Relaxed surfaces of Sr2LaTa3O11 (Pn-3)

Miller indices refer to the conventional cell with roughly a = 9.7 Å. A slab's termination, or an adsorbate's site, needn't be the most stable one. Unless it was free, the lattice is the bulk crystal's, which may come from another functional.

A (110) slab (8 La, 88 O, 16 Sr and 24 Ta atoms), relaxed in r2SCAN with the first 58 atoms held:
136
Lattice="9.7767 0 0 0 13.8263 0 0 0 29.4454" pbc="T T F"
Ta 2.444 2.391 12.235
Ta 7.332 9.304 12.235
O 2.429 0.396 12.292
O 0.433 2.42 12.285
O 4.455 2.441 12.264
O 7.347 7.309 12.292
O 9.343 9.333 12.285
O 5.322 9.354 12.264
O 7.332 2.559 12.403
O 2.444 4.354 12.403
O 2.444 9.472 12.403
O 7.332 11.267 12.403
La 0 0 13.301
Ta 5.825 3.457 13.301
Ta 8.84 3.457 13.301
La 0 6.913 13.301
Ta 0.937 10.37 13.301
Ta 3.951 10.37 13.301
O 2.444 2.559 14.198
O 7.332 4.354 14.198
O 7.332 9.472 14.198
O 2.444 11.267 14.198
O 0.433 4.493 14.316
O 4.455 4.472 14.337
O 2.429 6.517 14.309
O 5.322 11.385 14.337
O 9.343 11.406 14.316
O 7.347 13.43 14.309
Ta 2.444 4.522 14.366
Ta 7.332 11.435 14.366
O 5.881 2.045 14.733
O 8.784 2.024 14.712
O 0.993 8.937 14.712
O 3.895 8.958 14.733
Sr 3.695 0 14.988
Sr 6.081 6.913 14.988
O 1.306 0 15.147
O 8.471 6.913 15.147
Ta 7.332 1.066 15.692
Ta 2.444 7.979 15.692
O 2.459 4.465 16.362
O 7.318 11.378 16.362
O 6.063 0 16.757
O 8.602 0 16.757
O 3.583 1.61 16.757
Sr 1.193 1.77 16.757
La 4.888 3.457 16.757
Sr 8.584 5.144 16.757
O 6.194 5.303 16.757
O 1.175 6.913 16.757
O 3.714 6.913 16.757
O 6.194 8.523 16.757
Sr 8.584 8.683 16.757
La 4.888 10.37 16.757
Sr 1.193 12.057 16.757
O 3.583 12.216 16.757
O 7.318 2.448 17.153
O 2.459 9.361 17.153
O 3.32 0.706 7.348
O 6.457 7.619 7.348
Sr 6.164 0.424 7.581
Sr 3.613 7.337 7.581
O 8.245 0.882 8.298
O 1.531 7.795 8.298
O 3.233 5.323 8.779
O 6.544 12.236 8.779
Ta 3.267 1.018 9.096
O 4.961 1.929 9.127
Ta 6.509 7.931 9.096
O 4.816 8.842 9.127
Sr 0.93 5.854 9.346
Sr 8.846 12.767 9.346
O 8.176 6.839 9.681
O 1.601 13.752 9.681
O 7.173 4.19 9.798
O 2.603 11.103 9.798
La 4.587 4.09 9.879
La 5.19 11.003 9.879
Sr 8.726 2.225 10.064
O 5.63 6.508 10.056
Sr 1.051 9.138 10.064
O 4.147 13.421 10.056
O 2.493 2.533 10.205
O 7.284 9.446 10.205
Ta 7.321 5.656 10.917
Ta 2.456 12.569 10.917
O 8.389 0.164 11.308
O 1.388 7.077 11.308
Sr 6.162 0.166 11.908
O 8.849 4.897 11.896
Sr 3.614 7.079 11.908
O 0.928 11.81 11.896
O 5.743 4.938 12.002
O 4.033 11.851 12.002
Ta 2.318 5.827 17.868
Ta 7.458 12.741 17.868
O 1.318 0.003 18.361
O 8.459 6.916 18.361
Sr 3.796 0.081 18.59
Sr 5.981 6.994 18.59
O 0.962 4.867 18.726
O 8.815 11.78 18.726
O 3.936 4.926 18.754
O 5.841 11.839 18.754
O 9.355 2.436 19.124
O 0.422 9.35 19.124
O 7.451 0.313 19.235
Ta 7.314 2.243 19.221
O 5.295 2.42 19.214
O 7.22 4.327 19.212
O 2.326 7.226 19.235
Ta 2.463 9.156 19.221
O 4.481 9.333 19.214
O 2.557 11.24 19.212
O 2.524 2.471 19.532
O 7.253 9.384 19.532
La 0.274 0.036 20.206
Ta 3.899 3.674 20.159
La 9.502 6.949 20.206
Ta 5.878 10.587 20.159
Ta 0.84 3.355 20.444
Ta 8.937 10.268 20.444
Ta 7.215 4.571 21.037
O 7.213 6.398 21.008
Ta 2.561 11.484 21.037
O 2.564 13.311 21.008
O 7.416 2.514 21.053
O 2.426 4.373 21.144
O 2.36 9.428 21.053
O 7.351 11.287 21.144
O 9.238 4.585 21.162
O 0.539 11.498 21.162
O 5.309 4.206 21.365
O 4.468 11.119 21.365
O 0.685 1.99 21.575
O 9.092 8.903 21.575

A (111) slab (8 La, 88 O, 16 Sr and 24 Ta atoms), relaxed in r2SCAN with the first 64 atoms held:
136
Lattice="13.8263 0 0 6.9131 11.9739 0 0 0 28.0502" pbc="T T F"
Ta 12.761 4.607 11.744
Ta 17.283 8.748 11.744
Ta 11.435 10.594 11.744
O 11.802 6.357 11.782
O 16.246 7.042 11.782
O 13.43 10.548 11.782
O 13.826 2.955 11.881
O 9.472 10.496 11.881
O 18.18 10.496 11.881
Sr 0 0 11.959
O 5.303 3.062 11.957
O 8.523 3.062 11.957
O 6.913 5.85 11.957
O 8.958 0.016 12.282
O 2.448 4.208 12.282
O 9.333 7.75 12.282
O 4.472 0.245 12.929
O 11.378 3.751 12.929
O 4.889 7.978 12.929
Sr 6.913 1.948 13.336
Sr 5.144 5.013 13.336
Sr 8.683 5.013 13.336
O 13.826 5.028 13.347
O 11.267 9.46 13.347
O 16.385 9.46 13.347
O 11.385 0.952 13.429
O 2.045 1.638 13.429
O 7.309 9.384 13.429
Ta 14.892 3.376 13.484
O 13.826 7.983 13.465
Ta 9.304 9.363 13.484
Ta 17.283 11.209 13.484
Ta 3.457 0.765 14.566
Ta 11.435 2.611 14.566
O 13.43 2.59 14.621
O 6.913 3.991 14.586
Ta 5.848 8.598 14.566
O 18.694 10.336 14.621
O 9.354 11.022 14.621
O 4.354 2.514 14.703
O 9.472 2.514 14.703
O 6.913 6.946 14.703
Sr 12.057 6.961 14.714
Sr 15.596 6.961 14.714
Sr 13.826 10.026 14.714
O 15.85 3.995 15.122
O 9.361 8.223 15.122
O 16.267 11.729 15.122
O 11.406 4.224 15.768
O 18.291 7.766 15.768
O 11.781 11.958 15.768
Sr 0 0 16.091
O 13.826 6.124 16.093
O 12.216 8.912 16.093
O 15.436 8.912 16.093
O 2.559 1.477 16.169
O 11.267 1.477 16.169
O 6.913 9.019 16.169
O 7.309 1.425 16.268
Ta 9.304 1.38 16.306
Ta 3.457 3.226 16.306
O 4.493 4.931 16.268
O 8.937 5.617 16.268
Ta 7.979 7.367 16.306
O 0 0 8.038
O 5.561 2.103 8.483
O 9.225 3.764 8.483
O 5.954 6.107 8.483
O 16.439 6.243 8.865
O 11.014 6.59 8.865
O 14.026 11.115 8.865
Sr 13.945 2.038 9.098
Sr 8.618 10.852 9.098
Sr 18.916 11.058 9.098
Ta 5.91 0.549 9.277
Ta 10.396 4.844 9.277
Ta 4.434 6.581 9.277
O 9.6 0.09 9.655
O 2.191 3.615 9.655
O 8.948 8.269 9.655
O 11.811 3.864 10.106
O 18.401 8.297 10.106
O 11.267 11.788 10.106
Sr 6.913 3.991 10.303
O 1.663 0.865 10.46
O 12.245 1.008 10.46
Ta 16.033 5.181 10.542
Ta 10.297 7.472 10.542
O 6.831 10.101 10.46
Ta 15.149 11.294 10.542
O 14.135 5.534 10.632
O 11.552 8.94 10.632
O 15.793 9.474 10.632
O 7.019 1.018 10.665
O 4.285 5.386 10.665
O 9.435 5.57 10.665
La 10.345 1.903 11.19
La 3.389 2.064 11.19
La 7.006 8.008 11.19
La 13.826 7.983 11.398
La 6.913 3.991 16.652
La 13.733 3.966 16.86
La 17.351 9.91 16.86
La 10.395 10.071 16.86
O 4.947 2.5 17.418
O 9.188 3.034 17.418
O 6.605 6.44 17.418
O 11.304 6.404 17.386
O 16.455 6.588 17.386
O 13.72 10.956 17.386
Ta 5.591 0.68 17.508
Ta 10.442 4.502 17.508
Ta 4.706 6.793 17.508
O 13.909 1.873 17.59
O 8.494 10.966 17.59
O 19.076 11.109 17.59
Sr 13.826 7.983 17.747
O 9.472 0.186 17.945
O 2.338 3.677 17.945
O 8.929 8.11 17.945
O 11.791 3.705 18.395
O 18.549 8.359 18.395
O 11.139 11.884 18.395
Ta 16.306 5.392 18.773
Ta 10.343 7.13 18.773
Ta 14.83 11.425 18.773
Sr 1.824 0.916 18.952
Sr 12.121 1.122 18.952
Sr 6.794 9.936 18.952
O 6.713 0.859 19.185
O 9.726 5.384 19.185
O 4.301 5.731 19.185
O 14.785 5.867 19.567
O 11.515 8.21 19.567
O 15.179 9.871 19.567
O 0 0 20.012

A (110) slab (8 La, 88 O, 16 Sr and 24 Ta atoms), relaxed in r2SCAN with the first 56 atoms held:
136
Lattice="9.7767 0 0 0 13.8263 0 0 0 29.1205" pbc="T T F"
O 2.429 0.396 12.313
O 0.433 2.42 12.306
Ta 2.444 2.391 12.256
O 4.455 2.441 12.285
O 7.347 7.309 12.313
Ta 7.332 9.304 12.256
O 9.343 9.333 12.306
O 5.322 9.354 12.285
O 7.332 2.559 12.424
O 2.444 4.354 12.424
O 2.444 9.472 12.424
O 7.332 11.267 12.424
La 0 0 13.322
Ta 5.825 3.457 13.322
Ta 8.84 3.457 13.322
La 0 6.913 13.322
Ta 0.937 10.37 13.322
Ta 3.951 10.37 13.322
O 2.444 2.559 14.219
O 7.332 4.354 14.219
O 7.332 9.472 14.219
O 2.444 11.267 14.219
O 0.433 4.493 14.337
O 2.429 6.517 14.33
O 9.343 11.406 14.337
O 7.347 13.43 14.33
Ta 2.444 4.522 14.387
O 4.455 4.472 14.358
O 5.322 11.385 14.358
Ta 7.332 11.435 14.387
O 8.784 2.024 14.733
O 0.993 8.937 14.733
O 5.881 2.045 14.754
O 3.895 8.958 14.754
Sr 3.695 0 15.009
Sr 6.081 6.913 15.009
O 1.306 0 15.168
O 8.471 6.913 15.168
Ta 7.332 1.066 15.713
Ta 2.444 7.979 15.713
O 2.459 4.465 16.382
O 7.318 11.378 16.382
O 6.063 0 16.778
O 8.602 0 16.778
O 3.583 1.61 16.778
Sr 1.193 1.77 16.778
La 4.888 3.457 16.778
Sr 8.584 5.144 16.778
O 6.194 5.303 16.778
O 1.175 6.913 16.778
O 3.714 6.913 16.778
O 6.194 8.523 16.778
Sr 8.584 8.683 16.778
La 4.888 10.37 16.778
Sr 1.193 12.057 16.778
O 3.583 12.216 16.778
O 3.374 1.424 7.613
O 6.403 8.337 7.613
Sr 5.537 0.022 7.994
Sr 4.239 6.935 7.994
O 1.875 6.887 8.253
O 7.901 13.8 8.253
O 0.75 2.469 8.496
O 9.027 9.383 8.496
Ta 2.112 1.336 8.91
Ta 7.665 8.25 8.91
O 3.682 5.177 9.537
O 6.094 12.09 9.537
Sr 1.185 5.123 9.634
O 8.69 6.712 9.641
Sr 8.592 12.036 9.634
O 1.087 13.625 9.641
O 6.055 1.538 9.695
O 7.298 4.237 9.717
O 3.722 8.451 9.695
O 2.478 11.15 9.717
Sr 8.466 1.757 9.774
Sr 1.311 8.67 9.774
La 4.989 3.417 9.919
O 6.125 6.861 9.916
La 4.787 10.33 9.919
O 3.652 13.774 9.916
O 2.628 2.55 10.334
O 7.149 9.463 10.334
Ta 7.362 5.75 10.76
Ta 2.414 12.663 10.76
Sr 3.76 6.771 11.462
O 1.345 6.857 11.464
Sr 6.017 13.684 11.462
O 8.432 13.77 11.464
O 5.823 4.851 11.95
O 3.953 11.764 11.95
O 8.812 4.902 12.029
O 0.965 11.815 12.029
O 7.291 2.365 17.324
O 2.486 9.278 17.324
Ta 2.422 5.856 17.745
Ta 7.354 12.769 17.745
O 8.388 6.907 18.447
O 1.389 13.82 18.447
Sr 3.872 0.009 18.519
Sr 5.905 6.922 18.519
O 0.85 4.879 18.73
O 8.927 11.792 18.73
O 3.855 4.788 18.821
O 5.922 11.701 18.821
O 7.429 0.263 19.294
Ta 7.24 2.145 19.302
O 7.169 4.318 19.331
O 2.348 7.176 19.294
Ta 2.537 9.058 19.302
O 2.608 11.231 19.331
O 5.223 2.344 19.396
O 9.38 2.368 19.426
O 0.397 9.281 19.426
O 4.554 9.258 19.396
O 2.326 2.343 20.001
O 7.451 9.256 20.001
La 0.417 0.132 20.218
Ta 0.832 3.724 20.193
La 9.36 7.045 20.218
Ta 8.945 10.637 20.193
Ta 3.888 3.596 20.274
Ta 5.889 10.51 20.274
O 2.353 4.52 21.109
Ta 7.164 4.493 21.14
Ta 2.613 11.406 21.14
O 7.423 11.433 21.109
O 7.386 2.52 21.201
O 2.39 9.433 21.201
O 9.27 4.491 21.285
O 7.348 6.333 21.305
O 0.507 11.404 21.285
O 2.429 13.246 21.305
O 5.226 4.242 21.462
O 4.551 11.156 21.462

A (100) slab (8 La, 88 O, 16 Sr and 24 Ta atoms), relaxed in r2SCAN:
136
Lattice="9.7767 0 0 0 9.7767 0 0 0 36.0598" pbc="T T F"
O 3.954 7.032 7.757
O 0.983 7.158 7.826
La 0.074 5.137 8.279
Ta 2.583 7.294 8.838
O 2.386 9.269 9.149
O 2.321 5.266 9.22
O 2.432 2.423 9.267
O 8.389 6.064 9.299
Sr 5.891 6.22 9.3
O 6.597 8.346 9.489
Sr 8.848 8.56 9.451
O 7.293 3.373 10.029
Ta 2.454 0.891 10.394
O 0.313 3.843 10.429
O 0.296 1.034 10.454
O 4.452 1.004 10.63
O 4.468 3.806 10.633
Ta 2.499 3.918 10.616
O 3.703 7.276 10.621
O 1.043 7.19 10.684
O 7.308 1.109 10.918
Ta 5.805 2.319 10.88
Ta 8.845 2.435 10.852
O 6.242 6.082 11.727
Sr 6.106 8.59 11.67
O 2.286 2.391 11.802
Sr 8.58 6.139 11.94
Ta 2.356 7.34 11.946
O 8.55 8.466 11.861
O 2.32 9.336 11.977
O 2.437 5.244 12.076
O 5.89 2.568 12.717
O 8.832 2.608 12.706
La 0.063 0.02 13.112
La 4.855 4.98 13.092
O 0.983 7.329 13.548
O 3.88 7.337 13.517
O 7.39 0.531 14.125
O 7.326 4.525 14.137
Sr 3.675 1.189 14.301
Ta 7.354 2.538 14.264
Sr 1.252 3.751 14.295
O 7.325 7.367 14.3
O 1.304 1.356 14.436
O 3.618 3.574 14.389
Ta 3.941 7.419 15.422
Ta 0.924 7.317 15.472
O 2.432 8.64 15.537
O 9.347 8.815 15.526
Ta 7.349 8.878 15.504
O 6.064 2.517 15.61
O 8.634 2.517 15.63
O 5.306 5.927 15.552
Ta 7.289 5.864 15.636
O 9.325 5.916 15.62
O 2.448 6.1 15.565
O 5.324 8.838 15.556
O 3.598 1.327 16.707
O 1.337 3.626 16.705
Sr 1.205 1.23 16.819
Sr 3.728 3.721 16.8
O 7.32 7.399 16.838
O 7.318 0.495 17.015
O 7.334 4.49 17.052
Ta 7.347 2.451 17.257
O 0.991 7.352 17.576
O 3.904 7.403 17.565
La 4.909 0.012 18.023
La 0.02 4.9 18.036
O 5.879 2.464 18.484
O 8.792 2.515 18.495
Ta 2.458 7.339 18.803
O 2.429 5.383 19.045
O 2.446 9.378 19.008
O 2.432 2.511 19.222
Sr 6.093 6.118 19.241
Sr 8.616 8.609 19.26
O 8.487 6.215 19.353
O 6.225 8.514 19.355
Ta 2.4 0.975 20.424
O 4.437 1.028 20.44
O 1.176 7.406 20.449
O 3.746 7.405 20.43
O 0.418 1.039 20.508
O 7.336 1.212 20.495
O 7.321 3.751 20.523
O 0.436 3.95 20.504
O 4.458 3.926 20.534
Ta 5.812 2.428 20.588
Ta 8.829 2.53 20.638
Ta 2.461 3.99 20.556
O 6.193 6.245 21.624
O 8.506 8.462 21.671
O 2.437 2.479 21.76
Sr 8.563 6.078 21.759
Ta 2.466 7.426 21.796
Sr 6.14 8.639 21.765
O 2.501 5.419 21.935
O 2.438 9.413 21.923
O 5.871 2.44 22.512
O 8.768 2.448 22.542
La 4.951 4.908 22.948
La 9.744 0.091 22.967
O 1.002 7.456 23.343
O 3.944 7.496 23.353
O 7.325 0.356 23.984
Sr 3.692 1.25 24.119
Ta 7.244 2.452 24.114
O 7.208 4.448 24.083
O 3.661 3.577 24.199
O 1.354 1.193 24.333
O 7.175 7.279 24.258
Sr 1.218 3.701 24.39
O 2.419 5.997 25.141
Ta 0.916 7.208 25.179
Ta 3.956 7.323 25.207
O 5.932 2.302 25.376
O 8.592 2.388 25.439
O 9.341 5.892 25.43
O 9.357 8.694 25.427
Ta 7.387 8.807 25.443
O 5.184 5.923 25.605
O 5.202 8.731 25.631
Ta 7.343 5.779 25.666
O 2.404 8.262 26.031
O 1.708 3.458 26.571
Sr 3.96 3.672 26.609
O 7.209 0.378 26.84
O 3.5 1.176 26.76
Sr 1.002 1.332 26.76
O 7.32 7.312 26.793
O 7.275 4.381 26.911
Ta 7.471 2.406 27.222
La 4.963 0.249 27.78
O 5.871 2.27 28.234
O 8.842 2.144 28.303
